Relaxed point defects in TlDyP2Se6 (P21)

Each is one defect in a periodic cell, named by the atoms that it adds and removes. Nearby atoms may have rearranged, and its site needn't be the most stable one. Unless it was free, the lattice is the bulk crystal's, which may come from another functional.

Dy in place of one Se atom (Dy7P12Se35Tl6, charge -2, atomic moments summing to 0.6 μB), loosely relaxed in r2SCAN+rVV10:
60
Lattice="6.7501 7.5198 0.0135 6.5805 0 10.1815 6.9197 -7.5198 -10.1546" pbc="T T T"
Se 10.71 -3.094 -8.537
P 12.382 -1.657 -8.527
Se 6.37 -6.006 -7.717
P 11.589 0.024 -7.307
Se 11.297 -0.616 -5.289
Tl 8.093 -0.176 -5.303
Tl 5.197 -4.477 -5.148
Tl 14.802 0.141 -5.148
Tl 12.071 -3.845 -4.978
Se 8.84 -4.114 -4.916
Se 4.917 -1.6 -4.67
P 9.249 3.5 -3.278
P 8.521 -3.446 -2.881
Se 14.093 -2.075 -2.794
Se 5.967 1.565 -2.824
Se 12.92 -6.064 -2.695
Dy 6.366 -1.347 -2.496
Se 12.761 1.567 -2.362
Se 9.178 0.141 -2.083
P 8.012 2.077 -2.066
Se 10.462 -2.999 -1.779
Se 16.289 0.755 -1.814
P 14.691 2.299 -1.684
Se 4.444 -2.798 -1.069
Dy 11.581 -5.424 -0.096
Dy 15.323 -1.572 -0.086
Se 12.548 -0.505 -0.061
Se 7.674 3.019 -0.051
Dy 4.877 2.135 -0.037
Dy 8.827 5.714 0.028
Se 14.295 -4.304 0.125
Se 6.456 -0.218 0.07
Dy 8.945 -1.548 0.338
Se 14.479 3.256 0.328
Dy 11.695 2.379 0.43
Se 2.942 0.628 1.646
Se 9.607 0.867 1.609
Se 16.408 0.712 1.687
P 5.395 -1.661 1.79
Se 10.748 -3.148 1.906
P 12.179 -1.455 1.942
Se 10.463 4.366 2.28
Se 14.134 -2.205 2.566
Se 7.275 5.127 2.561
Se 7.294 -2.285 2.765
Se 6.019 1.76 2.786
P 4.647 0.084 3.007
Se 12.806 1.623 2.988
P 11.154 0.146 3.207
Se 15.33 2.857 4.85
Se 4.221 -0.454 5.042
Se 8.953 3.085 5.139
Tl 8.587 -0.317 5.162
Tl 12.221 3.97 5.174
P 8.665 3.874 7.087
Se 14.482 5.23 7.41
P 7.832 2.224 8.341
Se 10.396 4.542 8.324
Se 9.426 0.706 8.434
Se 12.511 6.795 9.838

Tl in place of one Dy atom (Dy5P12Se36Tl7, charge -2), relaxed in r2SCAN+rVV10:
60
Lattice="6.7501 7.5198 0.0135 6.5805 0 10.1815 6.9197 -7.5198 -10.1546" pbc="T T T"
Se 10.781 -3.11 -8.425
P 12.394 -1.607 -8.361
Se 6.285 -5.945 -7.417
P 11.542 0.038 -7.128
Se 11.21 -0.71 -5.156
Se 9.187 -4.514 -5.081
Tl 5.645 -3.756 -5.061
Tl 8.077 0.045 -5.094
Tl 14.805 -0.019 -5.136
Tl 12.29 -3.813 -4.902
P 8.915 -3.757 -3.074
P 8.889 3.904 -3.035
Se 7.447 -2.19 -2.894
Se 14.192 -2.111 -2.691
Se 12.961 -6.139 -2.621
Se 12.911 1.442 -2.648
Se 6.188 1.475 -2.609
Se 10.747 -3.23 -1.95
Se 9.747 0.835 -1.845
P 14.789 2.131 -1.795
P 8.076 2.222 -1.821
Se 10.653 4.494 -1.79
Se 16.411 0.607 -1.735
Se 2.93 0.706 -1.698
Se 5.674 -0.676 -0.16
Se 12.596 -0.638 -0.135
Se 19.433 -0.627 -0.131
Dy 11.558 -5.404 0.016
Dy 15.398 -1.625 0.02
Tl 8.762 -1.519 0.006
Dy 4.861 2.078 0.047
Dy 11.618 2.136 0.041
Dy 8.774 5.904 0.01
Se 14.33 -4.39 0.186
Se 14.374 2.997 0.165
Se 7.643 3.145 0.157
P 5.421 -1.606 1.843
Se 16.396 0.712 1.801
Se 10.577 4.381 1.804
Se 10.742 -3.182 1.907
P 12.207 -1.577 1.861
Se 2.812 0.717 1.85
Se 9.669 0.908 1.982
Se 14.131 -2.218 2.677
Se 7.311 5.169 2.66
Se 7.187 -2.352 2.82
Se 6.034 1.63 2.759
Se 12.916 1.664 2.801
P 4.565 0.05 3.064
P 11.4 0.136 3.095
Tl 7.96 -0.019 4.933
Se 11.128 -0.641 5.077
Se 15.731 3.238 5.132
Se 11.036 6.867 5.078
Se 9.019 3.125 5.17
Tl 12.223 3.763 5.201
P 8.731 3.834 7.158
Se 14.058 5.515 7.47
P 7.866 2.175 8.383
Se 10.455 4.444 8.437

Tl in place of one Dy atom (Dy5P12Se36Tl7, charge -4), loosely relaxed in r2SCAN+rVV10:
60
Lattice="6.7501 7.5198 0.0135 6.5805 0 10.1815 6.9197 -7.5198 -10.1546" pbc="T T T"
Se 10.744 -3.13 -8.445
P 12.421 -1.682 -8.326
Se 6.27 -5.97 -7.406
P 11.54 -0.015 -7.121
Se 9.167 -4.516 -5.078
Tl 5.657 -3.707 -5.111
Se 11.175 -0.763 -5.146
Tl 14.735 -0.085 -5.132
Tl 8.071 0.122 -5.075
Tl 12.37 -3.944 -4.811
P 8.919 -3.765 -3.075
P 8.976 3.874 -3.122
Se 7.454 -2.189 -2.896
Se 14.219 -2.123 -2.697
Se 12.933 1.409 -2.652
Se 6.26 1.461 -2.579
Se 13.044 -6.214 -2.475
Se 3.397 0.56 -2.121
Se 10.834 4.353 -1.972
Se 10.734 -3.254 -1.926
Se 9.789 0.819 -1.828
P 14.804 2.108 -1.8
P 8.157 2.263 -1.837
Se 16.418 0.587 -1.736
Dy 2.496 -1.414 -0.368
Se 5.541 -0.834 -0.169
Se 19.551 -0.659 -0.085
Se 12.598 -0.562 -0.103
Dy 4.825 2.047 -0.113
Dy 11.584 -5.445 0.021
Tl 8.714 -1.533 0.014
Dy 11.595 2.152 0.05
Dy 15.384 -1.612 0.062
Se 7.68 3.265 0.082
Se 13.903 -3.953 0.196
Se 14.375 2.964 0.169
Se 2.758 0.701 1.721
Se 16.388 0.702 1.831
Se 10.482 4.384 1.762
Se 10.729 -3.113 1.929
P 5.379 -1.674 1.869
P 12.195 -1.499 1.891
Se 9.612 0.927 1.939
Se 6.011 1.601 2.615
Se 14.083 -2.044 2.833
Se 7.132 -2.373 2.893
Se 12.822 1.766 2.856
Se 7.175 5.03 2.903
P 4.521 0.06 2.976
P 11.337 0.186 3.075
Se 4.24 -0.551 5.009
Tl 7.907 0.101 4.986
Se 15.748 3.209 5.035
Se 11.051 -0.56 5.065
Se 8.956 3.108 5.278
Tl 12.086 3.804 5.326
P 8.642 3.677 7.342
Se 14.208 5.549 7.399
Se 10.432 4.415 8.488
P 7.938 2.053 8.778

Tl in place of one Dy atom (Dy5P12Se36Tl7, charge -1, atomic moments summing to 0.7 μB), relaxed in r2SCAN+rVV10:
60
Lattice="6.7501 7.5198 0.0135 6.5805 0 10.1815 6.9197 -7.5198 -10.1546" pbc="T T T"
Se 10.782 -3.095 -8.411
P 12.398 -1.596 -8.352
Se 6.225 -5.873 -7.409
P 11.524 0.056 -7.124
Tl 14.782 -0.015 -5.154
Se 9.171 -4.5 -5.065
Se 11.212 -0.689 -5.148
Tl 8.064 0.049 -5.11
Tl 5.656 -3.732 -4.998
Tl 12.285 -3.808 -4.919
P 8.923 -3.743 -3.061
P 8.91 3.883 -3.03
Se 7.466 -2.159 -2.86
Se 14.2 -2.112 -2.715
Se 12.966 -6.133 -2.634
Se 6.185 1.467 -2.598
Se 12.912 1.452 -2.645
Se 10.763 -3.2 -1.949
Se 9.722 0.778 -1.808
P 14.785 2.145 -1.784
P 8.07 2.208 -1.804
Se 10.663 4.49 -1.783
Se 16.401 0.623 -1.736
Se 2.937 0.692 -1.708
Se 5.758 -0.664 -0.14
Se 12.62 -0.624 -0.142
Se 19.434 -0.627 -0.126
Dy 11.571 -5.417 -0.005
Tl 8.795 -1.57 -0.041
Dy 15.407 -1.637 0.013
Dy 11.605 2.143 0.042
Dy 8.754 5.9 0.009
Dy 4.854 2.079 0.059
Se 14.34 -4.396 0.178
Se 14.376 3.023 0.186
Se 7.636 3.139 0.171
Se 10.701 -3.161 1.834
P 12.213 -1.575 1.838
Se 2.814 0.711 1.837
Se 16.378 0.701 1.79
Se 10.575 4.393 1.786
P 5.433 -1.606 1.85
Se 9.648 0.85 1.941
Se 14.104 -2.247 2.687
Se 7.312 5.169 2.671
Se 7.195 -2.362 2.826
Se 6.032 1.63 2.781
Se 12.884 1.666 2.796
P 4.559 0.049 3.066
P 11.382 0.12 3.084
Tl 7.963 -0.011 4.949
Se 11.127 -0.652 5.068
Se 15.762 3.21 5.141
Se 11.002 6.861 5.074
Se 9.041 3.124 5.16
Tl 12.232 3.776 5.211
P 8.742 3.829 7.152
Se 14.071 5.49 7.464
P 7.878 2.167 8.375
Se 10.462 4.446 8.435

Tl in place of one P atom (Dy6P11Se36Tl7, charge +2), loosely relaxed in r2SCAN+rVV10:
60
Lattice="6.7501 7.5198 0.0135 6.5805 0 10.1815 6.9197 -7.5198 -10.1546" pbc="T T T"
Se 12.831 -0.855 -10.039
Se 10.685 -3.249 -8.241
P 12.312 -1.794 -8.091
P 11.335 -0.135 -6.961
Se 12.838 1.427 -7.027
Tl 7.88 0.346 -5.303
Tl 14.967 -0.304 -5.109
Se 9.241 -4.422 -5.01
Tl 5.54 -3.728 -4.914
Tl 12.572 -4.117 -4.8
Se 10.989 -0.895 -4.813
P 9.431 -2.628 -3.758
Se 7.542 -1.844 -3.061
P 8.806 3.968 -2.98
Se 14.223 -2.215 -2.598
Se 6.116 1.51 -2.595
Tl 8.448 -5.502 -2.513
Se 12.686 1.781 -2.495
Se 12.925 -6.195 -2.342
Se 10.641 -2.907 -1.941
Se 9.637 0.793 -1.839
P 7.983 2.261 -1.795
Se 2.942 0.569 -1.668
Se 10.566 4.549 -1.747
Se 16.785 0.332 -1.492
Dy 8.718 -1.536 -0.271
Se 5.858 -0.632 -0.241
Se 12.732 -0.483 -0.175
Se 7.239 -3.991 0.125
Dy 15.398 -1.743 0.097
Dy 4.791 2.059 0.109
Dy 11.415 2.161 0.057
Dy 8.681 5.864 0.072
Se 7.574 3.119 0.211
Dy 11.72 -5.684 0.28
Se 14.43 -4.542 0.372
Se 10.622 -3.117 1.411
P 5.4 -1.653 1.694
P 12.224 -1.579 1.708
Se 9.479 0.58 1.774
Se 10.519 4.412 1.819
Se 2.874 0.578 1.924
Se 16.265 0.556 1.939
Se 7.341 -2.722 2.211
Se 13.949 -2.366 2.736
Se 12.625 1.683 2.731
Se 6.125 1.566 2.775
P 11.263 0.001 2.977
Se 7.219 5.018 2.982
P 4.69 -0.016 3.088
Se 11.085 -0.682 4.992
Tl 7.984 -0.19 5.014
Se 11.18 6.818 5.103
Se 15.675 3.354 5.169
Tl 12.139 3.725 5.25
Se 9.034 2.949 5.311
P 8.766 3.721 7.302
Se 13.911 5.513 7.554
P 7.918 2.069 8.539
Se 10.501 4.346 8.541

Tl in place of one P atom (Dy6P11Se36Tl7, charge +4), loosely relaxed in r2SCAN+rVV10:
60
Lattice="6.7501 7.5198 0.0135 6.5805 0 10.1815 6.9197 -7.5198 -10.1546" pbc="T T T"
Se 10.821 -3.006 -8.51
P 12.395 -1.464 -8.331
Se 5.971 -5.764 -7.18
P 11.346 0.062 -7.094
Se 8.771 -5.41 -6.586
Tl 10.473 -3.524 -5.601
Se 11.066 -0.775 -5.095
Tl 7.863 0.129 -5.044
Tl 13.197 -4.17 -4.902
Tl 5.498 -3.537 -4.803
Tl 14.668 -0.277 -4.752
Se 8.601 -3.393 -3.04
P 8.915 3.858 -2.99
Se 12.789 1.515 -2.587
Se 6.119 1.559 -2.624
Se 12.942 -6.052 -2.53
Se 14.042 -2.251 -2.508
P 8.024 2.194 -1.792
P 14.641 2.323 -1.791
Se 10.477 -2.845 -1.682
Se 9.536 0.596 -1.725
Se 16.285 0.842 -1.717
Se 10.627 4.488 -1.719
Se 2.929 0.659 -1.568
Se 5.914 -0.599 -0.179
Se 12.528 -0.597 -0.084
Se 19.381 -0.447 -0.09
Dy 4.947 2.222 -0.032
Dy 8.57 5.833 -0.033
Dy 11.465 -5.267 0.076
Dy 15.308 -1.571 0.074
Dy 11.485 2.15 0.08
Dy 8.718 -1.538 0.245
Se 7.673 3.11 0.206
Se 14.249 3.249 0.187
Se 14.336 -4.4 0.331
P 5.44 -1.556 1.794
Se 16.246 0.756 1.822
Se 2.874 0.901 1.821
Se 10.545 4.511 1.792
Se 10.587 -3.046 1.94
P 12.163 -1.501 1.923
Se 9.559 0.78 1.932
Se 7.243 -2.305 2.745
Se 14.046 -2.202 2.732
Se 6.117 1.678 2.719
Se 7.313 5.345 2.703
Se 12.793 1.741 2.818
P 4.683 0.096 3.115
P 11.332 0.171 3.142
Tl 7.963 -0.094 5.047
Se 4.299 -0.538 5.086
Se 11.063 -0.526 5.151
Se 15.82 3.157 5.187
Tl 12.231 3.85 5.211
Se 9.074 3.168 5.313
P 8.748 3.852 7.358
Se 14.01 5.426 7.476
P 7.888 2.156 8.545
Se 10.482 4.597 8.472

Tl in place of one P atom (Dy6P11Se36Tl7, charge -2), loosely relaxed in r2SCAN+rVV10:
60
Lattice="6.7501 7.5198 0.0135 6.5805 0 10.1815 6.9197 -7.5198 -10.1546" pbc="T T T"
Se 10.869 -3.065 -8.44
P 12.43 -1.521 -8.38
Se 6.132 -5.828 -7.322
P 11.48 0.059 -7.114
Se 9.42 -4.715 -5.763
Se 11.189 -0.759 -5.156
Tl 12.424 -3.85 -5.098
Tl 8.001 0.024 -5.104
Tl 14.797 0.134 -5.085
Tl 5.691 -3.785 -4.768
Tl 9.182 -3.433 -3.622
P 8.919 3.86 -3.006
Se 14.199 -2.109 -2.682
Se 7.346 -1.857 -2.734
Se 12.918 -6.038 -2.628
Se 6.14 1.573 -2.619
Se 12.843 1.319 -2.535
P 14.8 2.198 -1.928
P 8.035 2.214 -1.778
Se 10.659 4.466 -1.753
Se 9.628 0.698 -1.718
Se 16.36 0.581 -1.617
Se 10.801 -3.068 -1.542
Se 5.874 -0.629 -0.174
Dy 8.685 -1.753 -0.129
Se 12.697 -0.589 -0.068
Se 19.479 -0.513 -0.129
Dy 11.472 -5.344 0.041
Dy 4.847 2.122 0.015
Dy 11.616 2.098 0.03
Dy 8.711 5.907 -0.007
Dy 15.408 -1.671 0.056
Se 14.338 3.081 0.113
Se 14.345 -4.43 0.221
Se 7.61 3.175 0.182
Se 2.889 0.691 1.74
Se 10.592 -3.057 1.835
P 5.468 -1.572 1.799
Se 9.618 0.663 1.782
Se 16.303 0.653 1.837
Se 10.609 4.441 1.751
P 12.238 -1.585 1.883
Se 7.316 -2.301 2.648
Se 6.105 1.622 2.705
Se 7.356 5.284 2.66
Se 14.035 -2.414 2.783
Se 12.775 1.696 2.795
P 4.61 0.074 3.03
P 11.344 0.082 3.068
Tl 7.941 0.035 5.006
Se 11.071 6.866 5.026
Se 11.067 -0.647 5.06
Se 9.079 3.145 5.188
Se 15.813 3.152 5.19
Tl 12.238 3.817 5.177
P 8.737 3.856 7.179
Se 14.06 5.46 7.461
Se 9.485 0.687 8.439
P 7.856 2.193 8.39
Se 10.469 4.449 8.456

Tl in place of one P atom (Dy6P11Se36Tl7, charge -4), relaxed in r2SCAN+rVV10:
60
Lattice="6.7501 7.5198 0.0135 6.5805 0 10.1815 6.9197 -7.5198 -10.1546" pbc="T T T"
P 12.192 -1.725 -8.779
Se 10.54 -3.323 -8.158
Se 6.096 -5.851 -7.431
P 11.505 -0.075 -7.345
Se 11.232 -0.698 -5.301
Tl 14.725 0.153 -5.315
Se 9.355 -4.138 -5.164
Tl 8.117 -0.122 -5.156
Tl 12.501 -3.558 -5.115
Tl 5.636 -4.023 -4.79
P 8.961 -3.697 -3.08
P 8.884 3.789 -2.982
Se 12.987 -5.771 -2.852
Se 14.401 -1.97 -2.754
Se 7.456 -2.115 -2.75
Se 12.517 1.107 -2.657
Se 6.071 1.482 -2.595
Se 10.668 -2.973 -1.778
Tl 14.842 1.782 -1.842
Se 10.659 4.361 -1.765
Se 9.497 0.614 -1.68
P 7.949 2.159 -1.747
Se 16.914 0.257 -1.612
Se 12.657 -0.719 -0.119
Se 5.838 -0.603 -0.106
Se 20.075 -0.038 -0.078
Dy 11.6 -5.409 -0.047
Dy 8.589 -1.772 -0.016
Dy 11.647 2.007 -0.007
Dy 8.729 5.919 0.014
Se 14.318 -4.273 0.131
Dy 15.598 -1.668 0.112
Dy 4.711 2.16 0.157
Se 7.531 3.172 0.192
Se 14.178 3.207 0.335
Se 10.527 -3.142 1.733
Se 9.588 0.618 1.772
Se 16.25 0.701 1.829
Se 10.643 4.4 1.796
P 12.166 -1.667 1.854
P 5.452 -1.569 1.88
Se 2.79 0.618 1.86
Se 7.148 5.224 2.502
Se 13.956 -2.441 2.782
Se 7.292 -2.159 2.836
Se 12.751 1.551 2.807
Se 6.022 1.657 2.81
P 11.283 -0.028 3.08
P 4.563 0.071 3.094
Se 10.966 -0.817 5.04
Tl 7.888 0.145 5.097
Se 11.009 6.902 5.105
Se 15.759 3.048 5.208
Se 9.192 3.208 5.19
Tl 12.32 3.787 5.197
P 8.873 3.907 7.2
Se 14.08 5.446 7.503
P 7.88 2.285 8.341
Se 9.505 0.751 8.445
Se 10.611 4.403 8.543

Tl in place of one P atom (Dy6P11Se36Tl7, charge +1, atomic moments summing to 0.7 μB), relaxed in r2SCAN+rVV10:
60
Lattice="6.7501 7.5198 0.0135 6.5805 0 10.1815 6.9197 -7.5198 -10.1546" pbc="T T T"
Se 10.754 -3.142 -8.316
P 12.357 -1.637 -8.223
Se 6.222 -5.902 -7.364
P 11.485 0.061 -7.056
Tl 14.681 -0.223 -5.222
Tl 8.021 0.16 -5.197
Se 11.219 -0.657 -5.038
Se 9.218 -4.558 -4.87
Tl 12.491 -3.922 -4.906
Tl 5.606 -3.815 -4.939
P 9.419 -2.796 -3.534
P 8.842 3.9 -2.975
Se 7.495 -2.06 -2.804
Se 14.227 -2.182 -2.659
Se 6.13 1.471 -2.606
Se 12.96 -6.158 -2.548
Tl 15.104 1.789 -2.478
Se 12.603 1.74 -2.436
Se 9.635 0.725 -1.758
P 7.991 2.207 -1.779
Se 2.929 0.589 -1.7
Se 10.577 4.51 -1.721
Se 10.576 -3.159 -1.64
Se 16.836 0.219 -1.586
Se 5.854 -0.641 -0.194
Dy 8.732 -1.59 -0.117
Se 12.693 -0.529 -0.113
Se 19.466 -0.722 0.007
Dy 11.639 -5.538 0.072
Dy 15.425 -1.723 0.07
Dy 4.797 2.076 0.078
Dy 11.434 2.131 0.148
Dy 8.671 5.861 0.053
Se 14.401 -4.491 0.239
Se 7.583 3.096 0.213
Se 13.992 3.517 0.301
Se 10.626 -3.126 1.634
P 5.349 -1.621 1.742
P 12.226 -1.593 1.798
Se 10.498 4.415 1.844
Se 2.851 0.641 1.854
Se 9.498 0.588 1.872
Se 16.336 0.65 1.862
Se 7.275 -2.692 2.351
Se 14.022 -2.339 2.731
Se 6.071 1.579 2.797
Se 12.665 1.651 2.835
Se 7.268 5.112 2.815
P 4.597 0.02 3.1
P 11.287 -0.012 3.076
Tl 7.927 -0.164 5.026
Se 11.044 -0.741 5.065
Se 11 6.837 5.089
Se 9.028 2.984 5.23
Se 15.714 3.246 5.187
Tl 12.117 3.74 5.286
P 8.765 3.752 7.218
Se 13.951 5.455 7.526
P 7.908 2.101 8.426
Se 10.505 4.332 8.478

Tl in place of one P atom (Dy6P11Se36Tl7, charge +3, atomic moments summing to 0.7 μB), relaxed in r2SCAN+rVV10:
60
Lattice="6.7501 7.5198 0.0135 6.5805 0 10.1815 6.9197 -7.5198 -10.1546" pbc="T T T"
Se 10.836 -3.027 -8.417
P 12.398 -1.466 -8.346
Se 6.074 -5.739 -7.327
P 11.421 0.113 -7.109
Se 8.899 -5.482 -6.842
Tl 10.077 -3.317 -5.297
Se 11.173 -0.553 -5.073
Tl 13.076 -3.911 -5.042
Tl 7.901 0.104 -5.048
Tl 5.471 -3.652 -4.875
Tl 14.66 -0.111 -4.792
P 8.908 3.827 -2.988
Se 8.377 -3.146 -2.668
Se 12.913 -5.984 -2.573
Se 6.132 1.504 -2.621
Se 14.129 -2.166 -2.545
Se 12.805 1.559 -2.494
P 8.024 2.164 -1.778
Se 10.507 -2.8 -1.66
Se 9.534 0.566 -1.688
Se 2.904 0.663 -1.689
Se 16.301 0.938 -1.745
Se 10.624 4.459 -1.72
P 14.623 2.362 -1.637
Se 5.935 -0.668 -0.18
Se 12.581 -0.604 -0.052
Se 19.376 -0.486 -0.13
Dy 4.927 2.194 -0.051
Dy 8.591 5.838 -0.063
Dy 11.543 -5.28 0.043
Dy 15.382 -1.578 0.069
Dy 11.456 2.111 0.14
Dy 8.686 -1.646 0.233
Se 7.663 3.104 0.207
Se 14.385 -4.382 0.253
Se 14.236 3.152 0.394
Se 2.955 0.713 1.642
P 5.475 -1.613 1.806
Se 16.294 0.771 1.817
Se 10.552 4.476 1.794
Se 10.615 -3.093 1.922
P 12.183 -1.544 1.934
Se 9.548 0.683 1.935
Se 14.083 -2.242 2.719
Se 6.109 1.65 2.7
Se 7.356 5.402 2.673
Se 7.26 -2.333 2.804
Se 12.728 1.684 2.911
P 4.707 0.045 3.078
P 11.299 0.081 3.185
Tl 7.923 0.001 5.081
Se 11.001 6.959 5.057
Se 11.014 -0.653 5.176
Se 15.785 3.112 5.186
Se 9.076 3.184 5.245
Tl 12.192 3.856 5.263
P 8.767 3.865 7.272
Se 14.018 5.404 7.469
P 7.883 2.19 8.45
Se 10.493 4.578 8.459

Tl in place of one P atom (Dy6P11Se36Tl7, charge -1, atomic moments summing to 0.7 μB), loosely relaxed in r2SCAN+rVV10:
60
Lattice="6.7501 7.5198 0.0135 6.5805 0 10.1815 6.9197 -7.5198 -10.1546" pbc="T T T"
Se 10.853 -3.08 -8.409
P 12.418 -1.527 -8.364
Se 6.125 -5.835 -7.325
P 11.471 0.054 -7.104
Se 9.394 -4.75 -5.777
Tl 12.477 -3.858 -5.1
Se 11.194 -0.751 -5.133
Tl 8.007 0.036 -5.12
Tl 14.805 0.128 -5.07
Tl 5.669 -3.785 -4.777
Tl 9.253 -3.437 -3.647
P 8.927 3.851 -3.008
Se 7.38 -1.897 -2.775
Se 14.212 -2.089 -2.69
Se 12.913 -6.038 -2.623
Se 12.852 1.325 -2.58
Se 6.146 1.562 -2.623
P 14.765 2.199 -1.901
P 8.035 2.209 -1.779
Se 16.365 0.638 -1.651
Se 9.625 0.683 -1.713
Se 10.66 4.459 -1.747
Se 10.764 -3.058 -1.522
Se 5.875 -0.65 -0.185
Dy 8.68 -1.725 -0.093
Se 12.715 -0.578 -0.066
Se 19.452 -0.532 -0.125
Dy 11.501 -5.339 0.041
Dy 4.852 2.114 0.014
Dy 11.592 2.106 0.041
Dy 8.708 5.908 -0.005
Dy 15.409 -1.664 0.057
Se 14.31 3.122 0.105
Se 14.354 -4.417 0.217
Se 7.619 3.165 0.186
Se 10.58 -3.066 1.829
P 5.458 -1.582 1.796
Se 2.888 0.703 1.751
Se 9.615 0.664 1.795
Se 16.312 0.65 1.817
Se 10.597 4.432 1.764
P 12.217 -1.583 1.87
Se 7.305 -2.314 2.65
Se 6.113 1.611 2.704
Se 7.352 5.302 2.683
Se 14.024 -2.39 2.766
Se 12.773 1.702 2.793
P 4.613 0.069 3.033
P 11.348 0.083 3.072
Tl 7.954 0.027 5.007
Se 11.057 6.865 5.03
Se 11.081 -0.645 5.066
Se 15.836 3.135 5.186
Se 9.073 3.151 5.185
Tl 12.228 3.817 5.183
P 8.744 3.859 7.178
Se 14.068 5.45 7.453
Se 9.478 0.691 8.437
P 7.854 2.198 8.387
Se 10.47 4.459 8.463

Tl in place of one Se atom (Dy6P12Se35Tl7, charge +1), relaxed in r2SCAN+rVV10:
60
Lattice="6.7501 7.5198 0.0135 6.5805 0 10.1815 6.9197 -7.5198 -10.1546" pbc="T T T"
Se 10.793 -3.049 -8.516
P 12.418 -1.542 -8.328
Se 6.195 -5.836 -7.352
P 11.506 0.071 -7.081
Tl 9.59 -4.801 -6.108
Se 11.215 -0.741 -5.119
Tl 14.611 -0.095 -5.052
Tl 8.024 0.002 -5.075
Tl 5.492 -3.707 -4.883
Tl 12.598 -3.752 -4.83
P 9.009 -3.743 -3.064
P 8.894 3.816 -3.022
Se 7.517 -2.161 -2.714
Se 14.202 -2.1 -2.692
Se 12.914 -6.066 -2.579
Se 6.174 1.454 -2.64
Se 12.942 1.454 -2.583
P 8.047 2.156 -1.787
P 14.831 2.202 -1.778
Se 10.652 4.431 -1.788
Se 10.659 -3.1 -1.652
Se 16.418 0.646 -1.676
Se 9.656 0.651 -1.721
Se 5.923 -0.644 -0.169
Se 12.63 -0.651 -0.105
Se 19.445 -0.589 -0.107
Dy 8.685 5.818 -0.052
Dy 8.704 -1.684 0.013
Dy 15.41 -1.602 0.024
Dy 4.836 2.09 -0.039
Dy 11.598 2.091 0.05
Dy 11.558 -5.386 0.072
Se 14.383 -4.395 0.205
Se 7.616 3.086 0.184
Se 14.375 3.103 0.205
Se 2.853 0.589 1.65
Se 10.606 4.403 1.742
P 5.476 -1.621 1.782
Se 9.607 0.674 1.818
Se 10.616 -3.108 1.855
P 12.205 -1.594 1.876
Se 16.356 0.704 1.856
Se 7.298 -2.323 2.703
Se 14.104 -2.279 2.699
Se 5.929 1.693 2.748
Se 7.3 5.189 2.726
Se 12.796 1.663 2.799
P 4.565 0.016 2.991
P 11.344 0.078 3.087
Tl 7.895 0.005 5.01
Se 10.937 6.94 5.018
Se 11.039 -0.632 5.081
Se 8.959 3.144 5.15
Se 15.747 3.109 5.16
Tl 12.172 3.778 5.204
P 8.746 3.833 7.166
Se 14.026 5.401 7.454
Se 9.476 0.655 8.396
P 7.875 2.171 8.394
Se 10.482 4.468 8.391

Tl in place of one Se atom (Dy6P12Se35Tl7, charge +3), loosely relaxed in r2SCAN+rVV10:
60
Lattice="6.7501 7.5198 0.0135 6.5805 0 10.1815 6.9197 -7.5198 -10.1546" pbc="T T T"
Se 10.795 -3.129 -8.431
P 12.41 -1.633 -8.413
Se 6.312 -5.944 -7.457
P 11.579 -0.004 -7.142
Tl 8.339 0.107 -5.262
Tl 5.651 -4.082 -5.182
Se 11.349 -0.731 -5.14
Tl 14.801 -0.104 -5.133
Se 9.243 -4.461 -4.98
Tl 12.439 -3.808 -5.034
Tl 6.491 -1.69 -3.065
P 8.954 3.781 -3.06
P 8.852 -3.714 -3.028
Se 14.171 -2.089 -2.69
Se 6.152 1.494 -2.733
Se 12.861 -5.995 -2.599
Se 12.882 1.419 -2.57
Se 10.496 -2.936 -1.753
P 8.048 2.127 -1.829
Se 9.553 0.507 -1.732
P 14.743 2.188 -1.749
Se 10.654 4.385 -1.721
Se 16.371 0.702 -1.648
Se 19.391 -0.632 -0.187
Se 12.615 -0.671 -0.081
Se 6.056 -0.64 -0.133
Dy 15.438 -1.66 0.021
Dy 4.812 2.12 -0.028
Dy 8.665 5.869 -0.015
Dy 11.588 -5.399 0.07
Dy 11.586 2.048 0.079
Se 7.646 3.075 0.135
Se 14.377 -4.398 0.196
Se 14.306 3.229 0.171
Dy 8.83 -1.598 0.328
Se 2.891 0.674 1.74
Se 10.64 4.405 1.739
P 5.508 -1.631 1.821
Se 10.688 -3.151 1.904
P 12.275 -1.608 1.912
Se 9.651 0.716 1.94
Se 16.378 0.678 1.881
Se 7.34 5.165 2.606
Se 14.141 -2.32 2.735
Se 6.101 1.646 2.696
Se 7.312 -2.35 2.788
Se 12.854 1.643 2.914
P 4.626 0.08 2.988
P 11.407 0.044 3.142
Se 4.333 -0.531 5.027
Se 10.914 -0.791 5.078
Tl 7.835 0.097 5.063
Se 15.887 3.097 5.116
Se 8.981 3.199 5.127
Tl 12.07 3.862 5.224
P 8.712 3.858 7.152
Se 14.09 5.363 7.404
Se 9.446 0.666 8.404
P 7.848 2.194 8.373
Se 10.472 4.466 8.381
